Relaxed structures from a DFT study of gaseous ZrCpF3; name: (cyclopentadienyl)trifluorozirconium

They can include metastable forms and fragments. An ion may have rearranged or come apart. Learned potentials proposed many of the starting structures.

The neutral form of ZrCpF3 (5 C, 3 F, 5 H and 1 Zr atoms, singlet), relaxed in ωB97X-D3(BJ):
14
pbc="F F F"
Zr 0.144 -1.037 0.926
C -0.639 1.262 0.306
C -1.264 0.36 -0.595
C -0.255 -0.219 -1.408
C 0.993 0.315 -1.001
C 0.755 1.232 0.058
H -1.142 1.844 1.078
H -2.331 0.136 -0.641
H -0.41 -0.973 -2.18
H 1.97 0.052 -1.409
H 1.518 1.79 0.601
F -0.954 -0.802 2.482
F 1.943 -1.206 1.569
F -0.326 -2.755 0.212

The cation of ZrCpF3 (5 C, 3 F, 5 H and 1 Zr atoms, charge +1, doublet), relaxed in ωB97X-D3(BJ):
14
pbc="F F F"
Zr 0.139 -1.148 1.051
C -0.681 1.217 0.335
C -1.248 0.36 -0.639
C -0.159 -0.244 -1.43
C 1.023 0.301 -0.995
C 0.706 1.259 0.087
H -1.228 1.811 1.069
H -2.315 0.176 -0.796
H -0.298 -0.968 -2.235
H 2.026 0.101 -1.377
H 1.437 1.891 0.599
F -0.753 -0.766 2.658
F 1.978 -1.308 1.382
F -0.627 -2.682 0.291

The anion of ZrCpF3 (5 C, 3 F, 5 H and 1 Zr atoms, charge -1, doublet), relaxed in ωB97X-D3(BJ):
14
pbc="F F F"
Zr 0.106 -1.132 0.828
C -0.586 1.347 0.322
C -1.258 0.475 -0.573
C -0.288 -0.151 -1.411
C 0.986 0.353 -1.014
C 0.797 1.272 0.051
H -1.055 1.917 1.124
H -2.33 0.276 -0.576
H -0.489 -0.821 -2.247
H 1.951 0.045 -1.419
H 1.59 1.776 0.604
F -1.492 -1.001 2.032
F 2.055 -1.225 1.289
F 0.014 -3.132 0.993
